Relaxed crystal structures

AgCrO2 (C2/m), relaxed in PBEsol:
{"group": "C2/m", "cell": {"a": 4.976, "b": 2.961, "c": 6.436, "beta": 103.92}, "sites": [["Ag", "2a", 0, 0, 0], ["Cr", "2d", 0, 0.5, 0.5], ["O", "4i", 0.1106, 0, 0.3365]]}
